Relaxed structures from a DFT study of these cases:
- N on O's site with added H near the interface of amorphous Al2O3 on amorphous InGaZn4O7
- N on O's site near the interface of amorphous Al2O3 on amorphous InGaZn4O7

They can include metastable forms and reference structures, such as a clean host or a free molecule. Learned potentials proposed many of the starting structures, and made any amorphous part.

A periodic cell (Al52Ga11In11NO154Zn44, charge +3, net moment 2 μB), relaxed in r2SCAN:
273
Lattice="11 0 0 0 11 0 0 0 25.5228" pbc="T T T"
O 2.198 0.314 0.014
Al 3.639 1.345 0.024
Zn 0.571 1.34 0.126
Zn 3.61 4.373 0.059
O 5.602 3.976 0.153
Zn 2.377 6.854 0.189
Al 10.659 4.609 0.333
O 8.542 7.654 0.288
Zn 10.553 7.908 0.431
Zn 5.083 8.64 0.358
Ga 6.676 0.503 0.503
In 7.368 5.733 0.496
O 7.013 9.723 0.587
O 3.205 8.789 0.753
Zn 8.638 2.369 1.351
O 3.002 5.598 1.438
O 6.012 7.175 1.422
O 4.003 1.905 1.678
O 10.446 1.628 1.787
O 7.778 4.096 2.013
O 6.921 1.417 2.102
O 0.811 7.617 2.126
In 7.717 8.478 2.139
O 10.782 4.551 2.156
In 5.731 3.212 2.276
Zn 4.453 6.53 2.391
Zn 2.352 8.871 2.55
Zn 1.36 5.755 2.556
Zn 10.724 10.937 2.668
O 9.543 9.443 2.89
Ga 3.09 0.972 2.999
O 1.703 10.696 2.97
Zn 0.36 2.783 3.144
O 4.864 4.868 3.325
O 8.502 6.877 3.293
In 9.012 4.782 3.59
Zn 10.521 7.806 3.574
O 3.799 7.945 3.594
O 6.976 9.675 3.682
O 4.432 0.029 3.821
Zn 6.367 0.663 3.836
O 2.187 2.43 3.793
O 5.56 2.51 4.42
O 1.993 5.474 4.436
Zn 5.233 9.04 4.41
Ga 8.719 10.113 4.56
O 10.354 0.221 4.719
O 10.237 3.355 4.707
In 3.451 3.848 4.654
Zn 5.729 5.75 4.83
O 0.997 8.467 4.858
Zn 1.157 10.429 4.97
Zn 2.648 7.32 5.063
O 7.577 5.003 5.168
O 10.086 6.32 5.15
Ga 8.153 7.008 5.206
O 7.756 0.514 5.408
O 6.34 7.422 5.479
Zn 4.374 0.634 5.687
In 0.428 4.83 5.746
O 8.982 8.669 5.709
Zn 9.491 1.625 5.873
O 2.499 0.221 6.147
O 4.711 4.606 6.122
In 6.56 3.318 6.18
O 5.063 9.82 6.208
O 1.831 3.547 6.647
In 10.818 8.004 6.561
O 3.381 7.695 6.807
Zn 6.683 10.798 6.883
Zn 1.56 1.613 6.978
O 5.499 1.538 7.107
O 8.325 2.599 7.237
Zn 5.469 8.144 7.198
Zn 2.977 9.603 7.311
O 0.692 6.2 7.439
O 10.761 1.311 7.529
O 0.981 9.216 7.733
N 8.737 7.06 7.8
Zn 4.646 5.117 7.963
O 8.791 5.856 8.153
Zn 2.386 6.928 8.239
O 6.311 4.122 8.369
O 6.67 9.595 8.398
Zn 9.85 2.678 8.53
Ga 1.945 3.824 8.492
Zn 4.24 1.231 8.569
O 5.468 6.791 8.611
Zn 0.159 10.7 8.591
Zn 6.961 2.332 8.739
O 2.537 2.123 8.891
O 3.836 10.355 8.934
Zn 10.658 5.79 9.041
O 3.054 5.109 9.125
O 0.235 3.932 9.313
Zn 6.899 5.586 9.428
In 8.095 8.702 9.562
O 9.543 10.202 9.631
O 5.733 1.391 9.961
O 2.648 7.642 10.006
O 8.603 2.203 10.068
Zn 5.621 10.294 10.06
Zn 4.796 7.368 10.276
O 1.141 10.995 10.278
O 10.607 7.055 10.412
O 7.575 6.976 10.536
Ga 8.631 0.443 10.744
In 2.816 9.702 10.703
In 2.122 1.716 10.987
Ga 1.256 7.262 11.172
O 7.322 10.219 11.153
O 6.565 3.939 11.32
Zn 3.45 5.05 11.271
O 4.755 8.968 11.311
Ga 5.366 2.455 11.41
Ga 8.322 3.473 11.437
Zn 0.369 4.386 11.424
Zn 10.777 9.991 11.421
O 3.684 3.167 11.484
O 9.506 4.831 11.661
O 3.493 0.379 11.819
Zn 9.057 6.921 11.792
O 4.89 6.173 11.899
O 1.243 8.862 12.043
O 1.708 5.689 12.067
O 9.765 0.475 12.155
O 0.7 2.665 12.157
O 9.435 8.699 12.577
Zn 6.415 5.388 12.78
O 8.398 2.519 13.009
Zn 4.766 7.879 13.001
Zn 7.766 9.619 13.007
O 5.639 1.595 13.112
Ga 10.203 1.966 13.2
Al 4.12 0.508 13.434
O 8.038 6.229 13.568
Zn 0.018 8.592 13.69
Zn 9.664 5.258 13.796
O 3.002 7.503 13.838
Al 1.995 6.041 14.044
Zn 4.309 3.26 14.12
O 0.18 6.65 14.137
O 6.407 8.341 14.06
Ga 7.018 2.377 14.22
Zn 1.611 2.636 14.18
O 2.713 4.391 14.214
O 3.233 1.637 14.343
O 6.171 4.087 14.302
O 4.244 9.941 14.318
O 0.271 1.178 14.391
O 10.471 3.667 14.357
O 7.215 10.684 14.563
O 1.247 9.584 14.839
Al 2.867 8.873 14.939
Al 7.606 7.311 14.96
Al 5.814 9.769 15.246
Al 0.373 10.953 15.572
O 7.778 1.877 15.807
O 9.132 7.777 15.789
O 1.732 5.979 15.916
O 9.701 10.388 15.927
Al 8.124 0.168 15.991
O 4.304 5.691 15.977
Al 0.098 6.73 15.998
Al 10.735 3.744 16.098
Al 2.912 4.452 16.139
Al 5.873 4.786 16.063
O 1.47 3.229 16.235
O 4.619 3.246 16.159
O 6.786 6.385 16.175
O 5.343 0.149 16.536
O 10.066 5.383 16.516
O 3.197 8.373 16.582
O 6.471 8.912 16.664
O 7.377 4.154 16.975
Al 9.732 8.947 16.976
O 0.876 0.515 17.074
Al 4.838 1.774 17.112
O 0.334 8.177 17.058
O 9.831 2.848 17.243
Al 3.54 6.494 17.418
Al 1.604 1.975 17.528
Al 8.562 5.328 17.541
Al 7.939 2.524 17.56
O 7.744 0.03 17.736
Al 6.438 7.452 17.77
Al 1.923 8.634 17.829
O 3.278 1.518 17.919
O 3.037 4.736 17.904
Al 6.097 10.248 17.975
O 6.157 2.326 18.216
O 5.058 6.512 18.404
O 7.807 6.597 18.521
O 2.435 7.185 18.623
O 9.47 9.427 18.663
O 2.225 10.026 18.829
O 1.086 2.931 18.912
O 5.944 8.802 19.029
O 8.775 1.906 19.124
Al 10.198 3.057 19.113
O 9.186 4.57 19.09
Al 3.329 0.336 19.245
O 5.091 0.122 19.316
Al 8.945 0.141 19.256
Al 2.494 4.178 19.459
Al 5.731 3.1 19.727
O 3.922 3.107 20.078
O 6.461 4.692 20.055
O 1.133 5.278 20.065
Al 8.189 5.619 20.14
Al 5.197 5.931 20.071
O 0.723 8.401 20.133
Al 9.996 8.509 20.064
O 10.677 0.24 20.261
Al 2.014 6.95 20.324
Al 1.189 10.132 20.413
O 9.313 7.005 20.457
Al 5.016 8.659 20.541
O 3.571 5.588 20.626
O 7.75 10.786 20.562
O 2.447 0.426 20.789
Al 6.103 0.344 20.858
O 10.538 3.012 20.956
O 3.289 8.352 20.959
O 5.875 2.062 21.149
O 5.849 7.18 21.164
Al 0.578 4.345 21.423
Al 10.75 1.407 21.68
O 9.523 9.179 21.66
O 5.292 9.981 21.656
Al 4.206 2.621 21.825
O 8.39 5.53 22.009
O 2.194 3.753 22.063
O 1.818 6.632 22.13
Al 9.022 7.284 22.186
Al 8.391 10.457 22.242
O 0.956 10.059 22.361
O 9.243 1.091 22.534
Al 3.284 5.351 22.493
Al 2.35 0.312 22.584
Al 2.95 8.092 22.723
O 3.951 1.15 22.792
O 4.689 4.074 22.78
O 6.835 0.314 22.997
O 1.064 1.607 22.976
O 10.806 4.801 22.971
Al 5.951 7.25 23.037
O 7.638 7.908 23.034
O 4.19 6.859 23.146
Al 8.975 4.554 23.309
O 10.413 7.486 23.295
O 7.559 3.363 23.362
Al 10.611 9.306 23.374
Al 5.075 10.566 23.384
Al 7.903 1.646 23.531
O 3.261 9.848 23.495
Al 0.795 6.36 23.637
Al 1.656 3.281 23.787
Al 6.034 4.19 23.904
O 8.954 9.913 23.926
O 2.308 5.119 24.105
O 6.484 5.865 24.095
O 5.767 8.866 24.097
O 1.905 7.885 24.195
Al 7.711 8.841 24.586
O 3.043 2.75 24.767
Al 2.119 9.566 25.008
O 5.072 0.408 25.095
O 0.416 3.196 25.131
O 9.051 4.738 25.099
O 0.292 9.556 25.1
O 8.033 1.484 25.26
O 0.361 6.155 25.431

A periodic cell (Al52Ga11In11NO154Zn44, charge +1), relaxed in r2SCAN:
273
Lattice="11 0 0 0 11 0 0 0 25.5228" pbc="T T T"
O 2.182 0.327 0.001
Al 3.623 1.36 0.045
Zn 3.569 4.399 0.05
Zn 0.558 1.342 0.157
O 5.519 3.906 0.17
O 8.562 7.763 0.164
Al 10.68 4.591 0.355
Zn 2.256 6.955 0.35
Zn 5.087 8.642 0.367
Ga 6.645 0.509 0.505
Zn 10.514 7.919 0.454
O 6.999 9.739 0.568
In 7.557 5.835 0.662
O 3.206 8.839 0.775
Zn 8.626 2.315 1.393
O 2.989 5.608 1.443
O 5.994 7.219 1.429
O 3.966 1.884 1.704
O 10.439 1.579 1.8
O 7.772 3.982 2.05
O 6.878 1.382 2.108
O 0.872 7.609 2.111
In 7.741 8.473 2.111
O 10.852 4.478 2.153
In 5.719 3.209 2.264
Zn 4.456 6.529 2.381
Zn 1.358 5.712 2.593
O 8.62 6.604 2.562
Zn 2.382 8.883 2.598
Zn 10.735 10.893 2.689
O 9.564 9.378 2.875
Ga 3.071 0.963 3.044
O 1.697 10.676 3.015
Zn 0.341 2.761 3.165
O 4.853 4.872 3.32
In 8.974 4.816 3.6
Zn 10.499 7.729 3.555
O 3.807 7.93 3.623
O 6.978 9.673 3.624
O 4.418 0.017 3.849
O 2.172 2.419 3.828
Zn 6.331 0.673 3.854
O 5.546 2.538 4.406
Zn 5.288 8.998 4.402
O 1.991 5.457 4.454
Ga 8.688 10.09 4.53
O 10.328 0.199 4.707
O 10.204 3.336 4.718
In 3.455 3.836 4.677
Zn 5.739 5.749 4.798
O 10.013 6.274 4.942
O 0.947 8.396 4.891
Zn 1.087 10.349 5.039
Zn 2.618 7.307 5.075
O 7.57 5.03 5.23
O 7.739 0.516 5.365
O 6.335 7.408 5.475
O 8.972 8.653 5.619
Zn 4.333 0.535 5.731
In 0.391 4.827 5.728
Ga 8.13 6.91 5.775
Zn 9.47 1.621 5.853
O 4.699 4.638 6.13
O 2.46 0.177 6.164
In 6.523 3.301 6.192
O 5.16 9.794 6.192
O 1.824 3.531 6.63
In 10.758 7.936 6.621
O 3.334 7.737 6.818
Zn 6.708 10.832 6.89
Zn 1.544 1.609 6.956
O 5.45 1.52 7.074
O 8.286 2.544 7.231
Zn 5.348 8.132 7.163
O 0.763 6.134 7.403
Zn 2.827 9.589 7.406
O 10.741 1.348 7.524
N 8.87 7.041 7.558
O 0.865 9.306 7.666
Zn 4.678 5.106 8.001
O 8.914 5.68 8.142
O 6.301 4.074 8.337
Zn 2.441 6.859 8.255
Zn 9.821 2.736 8.505
Ga 1.943 3.817 8.474
O 5.549 6.795 8.537
O 6.789 9.757 8.477
Zn 4.223 1.189 8.562
Zn 0.106 10.759 8.619
Zn 6.956 2.299 8.757
O 2.533 2.112 8.882
O 3.864 10.308 8.913
Zn 10.62 5.792 9.003
In 8.327 8.528 9.042
O 3.08 5.079 9.132
Zn 7.178 5.627 9.051
O 0.263 3.921 9.331
O 9.518 10.144 9.679
O 5.672 1.413 9.938
O 2.512 7.655 9.967
O 8.607 2.189 10.052
Zn 5.729 10.288 10.1
O 1.189 10.954 10.25
O 7.522 7.093 10.394
O 10.534 7.06 10.409
Zn 5.457 7.351 10.378
In 2.877 9.627 10.681
Ga 8.613 0.412 10.759
In 2.131 1.688 10.974
Zn 3.475 5.1 11.216
Ga 1.188 7.263 11.158
O 4.815 8.91 11.286
Ga 5.342 2.436 11.414
Ga 8.317 3.44 11.427
O 6.559 3.874 11.379
Zn 0.365 4.379 11.377
Zn 10.796 9.969 11.385
O 7.186 10.537 11.394
O 3.669 3.182 11.507
O 9.487 4.815 11.646
Zn 8.955 7.02 11.719
O 3.491 0.336 11.826
O 4.94 6.164 11.919
O 9.866 0.512 12.076
O 1.697 5.696 12.061
O 1.231 8.849 12.067
O 0.74 2.678 12.171
O 9.399 8.727 12.618
Zn 6.424 5.319 12.796
O 8.413 2.491 13.019
Zn 4.746 7.865 12.996
Zn 7.731 9.654 13.015
O 5.589 1.622 13.161
Ga 10.223 1.966 13.171
Al 4.093 0.503 13.446
O 8.029 6.25 13.53
Zn 9.683 5.288 13.698
Zn 0.002 8.613 13.685
O 3 7.504 13.851
Al 1.987 6.04 14.017
Zn 4.304 3.234 14.109
O 0.178 6.668 14.138
O 6.387 8.35 14.08
Ga 7.026 2.355 14.219
Zn 1.601 2.669 14.155
O 2.733 4.404 14.22
O 10.482 3.716 14.34
O 6.193 4.072 14.339
O 4.229 9.944 14.339
O 0.233 1.221 14.435
O 3.188 1.621 14.354
O 7.2 10.694 14.61
Al 7.606 7.313 14.937
Al 2.855 8.875 14.946
O 1.239 9.599 14.855
Al 5.8 9.769 15.262
Al 0.372 10.974 15.584
O 7.78 1.886 15.828
O 9.116 7.795 15.79
O 1.734 5.981 15.908
Al 8.123 0.177 16.015
O 4.316 5.701 15.995
Al 0.105 6.732 15.989
O 9.703 10.403 15.953
Al 10.733 3.77 16.079
Al 2.918 4.462 16.136
Al 5.881 4.79 16.064
O 1.468 3.248 16.235
O 4.604 3.248 16.162
O 6.807 6.39 16.178
O 10.069 5.405 16.534
O 5.323 0.154 16.559
O 3.186 8.37 16.59
O 6.424 8.912 16.69
O 7.373 4.171 16.996
Al 9.732 8.949 16.976
O 0.878 0.532 17.089
Al 4.833 1.783 17.12
O 0.331 8.173 17.064
O 9.836 2.877 17.237
Al 3.543 6.497 17.43
Al 1.605 1.998 17.525
Al 8.559 5.353 17.543
Al 7.946 2.55 17.56
O 7.733 0.012 17.752
Al 6.434 7.458 17.781
Al 1.918 8.632 17.839
O 3.274 1.535 17.934
O 3.035 4.743 17.911
Al 6.079 10.249 17.993
O 6.159 2.336 18.219
O 5.06 6.514 18.419
O 7.807 6.614 18.537
O 2.443 7.191 18.639
O 9.476 9.425 18.665
O 2.224 10.028 18.83
O 1.09 2.948 18.914
O 8.786 1.909 19.106
Al 10.204 3.075 19.105
O 9.177 4.579 19.093
O 5.941 8.806 19.057
Al 3.324 0.342 19.249
O 5.087 0.139 19.329
Al 8.942 0.143 19.252
Al 2.498 4.191 19.475
Al 5.737 3.107 19.73
O 3.936 3.121 20.094
O 6.467 4.698 20.059
O 1.133 5.296 20.074
Al 5.199 5.933 20.088
O 0.729 8.408 20.133
Al 10.001 8.502 20.063
Al 8.188 5.625 20.155
O 10.671 0.254 20.259
Al 2.026 6.96 20.344
Al 1.18 10.142 20.419
O 9.332 6.994 20.466
O 3.572 5.59 20.636
Al 5.026 8.652 20.572
O 7.745 10.802 20.556
O 2.438 0.428 20.785
Al 6.1 0.356 20.877
O 10.538 3.032 20.943
O 3.298 8.346 20.983
O 5.893 2.08 21.156
O 5.853 7.169 21.186
Al 0.571 4.365 21.431
O 9.521 9.19 21.642
Al 10.741 1.431 21.672
O 5.285 9.992 21.661
Al 4.236 2.646 21.848
O 8.372 5.551 22.03
O 2.193 3.762 22.052
O 1.828 6.642 22.147
Al 9.024 7.301 22.193
Al 8.401 10.483 22.226
O 0.948 10.07 22.358
O 9.226 1.132 22.514
Al 3.286 5.347 22.515
Al 2.345 0.323 22.581
O 3.951 1.157 22.771
O 4.712 4.096 22.814
Al 2.966 8.081 22.755
O 1.06 1.617 22.949
O 6.829 0.329 22.987
O 10.788 4.817 22.971
O 7.628 7.952 23
Al 5.97 7.232 23.084
O 4.206 6.841 23.164
Al 8.954 4.586 23.349
O 10.43 7.498 23.281
O 7.55 3.387 23.399
Al 10.614 9.315 23.379
Al 5.063 10.573 23.389
Al 7.893 1.666 23.542
O 3.251 9.856 23.494
Al 0.81 6.364 23.665
Al 1.645 3.277 23.781
O 8.964 9.956 23.894
Al 6.039 4.229 23.998
O 2.279 5.103 24.098
O 5.75 8.878 24.088
O 6.533 5.893 24.209
O 1.927 7.877 24.229
Al 7.701 8.898 24.552
O 3.022 2.747 24.763
Al 2.118 9.579 25.016
O 5.048 0.424 25.084
O 0.396 3.179 25.109
O 9.072 4.742 25.133
O 0.294 9.555 25.097
O 8.021 1.475 25.266
O 0.341 6.16 25.441

A periodic cell (Al52Ga11In11NO154Zn44, charge +3, net moment 2 μB), relaxed in r2SCAN:
273
Lattice="11 0 0 0 11 0 0 0 25.5228" pbc="T T T"
O 2.193 0.309 0.007
Al 3.635 1.339 0.016
Zn 0.563 1.329 0.13
O 5.595 3.964 0.146
Zn 3.607 4.365 0.05
Zn 2.38 6.848 0.176
Al 10.655 4.602 0.322
O 8.539 7.649 0.291
Zn 10.55 7.901 0.428
Zn 5.079 8.635 0.361
Ga 6.67 0.494 0.501
In 7.364 5.727 0.492
O 7.008 9.715 0.592
O 3.198 8.784 0.749
Zn 8.634 2.359 1.347
O 3.001 5.593 1.425
O 6.008 7.167 1.421
O 3.997 1.896 1.671
O 10.437 1.611 1.789
O 7.771 4.083 1.999
O 6.916 1.409 2.102
O 10.779 4.541 2.144
O 0.798 7.609 2.119
In 7.712 8.467 2.146
In 5.722 3.197 2.267
Zn 4.448 6.519 2.386
Zn 1.359 5.749 2.539
Zn 2.337 8.863 2.546
Zn 10.707 10.928 2.692
O 9.534 9.428 2.915
Ga 3.085 0.959 2.991
O 1.692 10.691 2.966
Zn 0.36 2.774 3.132
O 4.849 4.844 3.312
O 8.495 6.863 3.296
In 9.012 4.77 3.569
Zn 10.509 7.781 3.57
O 3.791 7.936 3.581
O 6.973 9.665 3.691
O 4.427 0.007 3.803
Zn 6.369 0.636 3.826
O 2.182 2.419 3.781
O 5.524 2.476 4.426
O 2 5.468 4.415
Zn 5.218 9.035 4.407
Ga 8.709 10.081 4.591
O 10.349 0.193 4.747
O 10.236 3.345 4.693
In 3.443 3.832 4.651
Zn 5.705 5.74 4.811
O 1.003 8.471 4.834
Zn 1.172 10.436 4.975
O 7.548 4.966 5.113
O 10.086 6.308 5.143
Zn 2.647 7.311 5.053
Ga 8.133 6.964 5.22
O 7.752 0.503 5.418
O 6.31 7.415 5.443
Zn 4.394 0.665 5.663
In 0.435 4.829 5.717
O 8.953 8.63 5.745
Zn 9.491 1.618 5.876
O 2.516 0.258 6.132
O 4.709 4.592 6.12
In 6.559 3.307 6.158
O 5.057 9.836 6.207
In 10.843 8.031 6.541
O 1.832 3.558 6.636
O 3.385 7.717 6.786
Zn 6.674 10.798 6.896
Zn 1.56 1.628 6.978
O 5.504 1.554 7.124
O 8.324 2.617 7.224
Zn 5.463 8.137 7.172
Zn 2.998 9.632 7.292
O 0.76 6.218 7.391
O 10.761 1.349 7.538
O 8.242 6.482 7.471
O 0.996 9.264 7.704
Zn 4.642 5.096 7.962
N 9.118 7.127 8.078
Zn 2.438 6.936 8.237
O 6.346 4.154 8.358
O 6.676 9.575 8.397
Zn 9.839 2.727 8.519
Ga 1.901 3.868 8.481
Zn 4.215 1.27 8.572
O 5.419 6.801 8.603
Zn 0.17 10.731 8.587
Zn 6.955 2.348 8.734
O 2.507 2.169 8.901
O 3.838 10.386 8.926
Zn 10.644 5.959 8.957
O 3.054 5.114 9.127
O 0.171 4.054 9.257
Zn 6.899 5.646 9.358
In 8.117 8.748 9.594
O 9.563 10.239 9.639
O 5.724 1.405 9.955
O 2.657 7.665 10.005
Zn 5.625 10.31 10.043
O 8.599 2.226 10.061
O 1.149 0.017 10.278
Zn 4.782 7.384 10.276
O 7.621 6.965 10.484
O 10.661 6.999 10.503
Ga 8.646 0.475 10.749
In 2.824 9.73 10.694
In 2.113 1.742 11
O 7.33 10.247 11.148
Ga 1.311 7.272 11.216
O 6.544 3.93 11.339
Zn 3.468 5.048 11.28
O 4.764 8.989 11.306
Ga 5.361 2.445 11.422
Ga 8.302 3.483 11.44
Zn 0.342 4.449 11.37
Zn 10.794 10.014 11.427
O 3.686 3.17 11.503
O 9.48 4.834 11.689
O 3.492 0.399 11.821
Zn 9.062 6.916 11.799
O 4.899 6.192 11.895
O 0.676 2.72 12.124
O 1.737 5.684 12.085
O 1.262 8.889 12.052
O 9.777 0.493 12.159
O 9.43 8.711 12.561
Zn 6.412 5.386 12.782
O 8.394 2.517 13.007
Zn 4.767 7.894 12.998
Zn 7.769 9.637 13.008
O 5.637 1.589 13.123
Ga 10.211 1.997 13.192
Al 4.114 0.512 13.44
O 8.032 6.241 13.567
Zn 0.009 8.596 13.685
Zn 9.658 5.258 13.797
O 3.002 7.505 13.835
Al 1.999 6.038 14.044
Zn 4.312 3.258 14.124
O 0.179 6.655 14.133
O 6.406 8.353 14.057
Ga 7.019 2.378 14.222
Zn 1.613 2.653 14.181
O 2.719 4.389 14.224
O 6.172 4.088 14.308
O 4.24 9.943 14.317
O 0.29 1.185 14.363
O 3.229 1.64 14.35
O 10.466 3.671 14.366
O 7.214 10.691 14.565
O 1.241 9.585 14.836
Al 2.862 8.875 14.936
Al 7.601 7.321 14.96
Al 5.811 9.775 15.246
Al 0.376 10.967 15.555
O 7.777 1.883 15.811
O 9.129 7.792 15.782
O 1.73 5.98 15.914
O 9.704 10.401 15.919
Al 8.125 0.174 15.991
O 4.304 5.696 15.979
Al 0.099 6.735 15.994
Al 10.736 3.753 16.104
Al 2.915 4.452 16.143
Al 5.873 4.79 16.065
O 1.468 3.235 16.239
O 4.617 3.25 16.164
O 6.788 6.389 16.175
O 5.341 0.152 16.534
O 10.063 5.393 16.517
O 3.194 8.375 16.579
O 6.461 8.912 16.662
O 7.374 4.158 16.978
Al 9.736 8.959 16.969
O 0.875 0.522 17.061
Al 4.836 1.775 17.113
O 0.333 8.181 17.053
O 9.829 2.855 17.244
Al 3.538 6.498 17.418
Al 1.603 1.978 17.527
Al 8.559 5.333 17.541
Al 7.938 2.531 17.561
O 7.742 0.025 17.733
Al 6.435 7.455 17.77
Al 1.92 8.637 17.824
O 3.276 1.519 17.919
O 3.035 4.739 17.906
Al 6.094 10.248 17.973
O 6.156 2.325 18.217
O 5.054 6.515 18.404
O 7.802 6.599 18.523
O 2.431 7.188 18.62
O 9.471 9.428 18.659
O 2.217 10.03 18.824
O 1.084 2.93 18.914
O 5.945 8.803 19.029
O 8.774 1.904 19.12
Al 10.195 3.058 19.113
O 9.181 4.57 19.089
Al 3.325 0.336 19.243
O 5.087 0.121 19.314
Al 8.942 0.14 19.254
Al 2.493 4.178 19.46
Al 5.729 3.098 19.727
O 3.92 3.104 20.077
O 6.457 4.691 20.053
O 1.128 5.277 20.061
Al 8.184 5.619 20.139
Al 5.193 5.929 20.07
O 0.719 8.4 20.131
Al 9.992 8.507 20.061
O 10.673 0.239 20.259
Al 2.007 6.95 20.32
Al 1.184 10.132 20.411
O 9.311 7.002 20.456
Al 5.014 8.656 20.539
O 3.567 5.584 20.622
O 7.748 10.784 20.56
O 2.444 0.422 20.788
Al 6.1 0.341 20.857
O 10.531 3.011 20.954
O 3.285 8.349 20.955
O 5.871 2.059 21.149
O 5.846 7.177 21.163
Al 0.574 4.344 21.419
Al 10.745 1.406 21.678
O 9.518 9.177 21.658
O 5.289 9.977 21.654
Al 4.202 2.617 21.823
O 8.384 5.529 22.006
O 2.189 3.75 22.056
O 1.814 6.63 22.125
Al 9.018 7.282 22.184
Al 8.386 10.454 22.241
O 0.951 10.055 22.36
O 9.239 1.087 22.533
Al 3.279 5.347 22.489
Al 2.346 0.307 22.582
Al 2.945 8.089 22.718
O 3.947 1.146 22.79
O 4.684 4.071 22.776
O 6.83 0.309 22.994
O 1.06 1.603 22.969
O 10.801 4.798 22.967
Al 5.947 7.246 23.037
O 7.634 7.903 23.035
O 4.185 6.855 23.143
Al 8.97 4.551 23.303
O 10.409 7.483 23.292
O 7.555 3.359 23.357
Al 10.606 9.303 23.372
Al 5.071 10.56 23.382
Al 7.898 1.643 23.529
O 3.258 9.843 23.492
Al 0.79 6.356 23.632
Al 1.649 3.274 23.782
Al 6.029 4.185 23.9
O 8.949 9.909 23.925
O 2.303 5.114 24.099
O 6.477 5.859 24.094
O 5.763 8.861 24.098
O 1.899 7.882 24.189
Al 7.707 8.836 24.588
O 3.037 2.744 24.761
Al 2.114 9.56 25.004
O 5.068 0.401 25.092
O 0.409 3.185 25.126
O 9.047 4.736 25.092
O 0.287 9.552 25.097
O 8.026 1.477 25.258
O 0.359 6.149 25.425
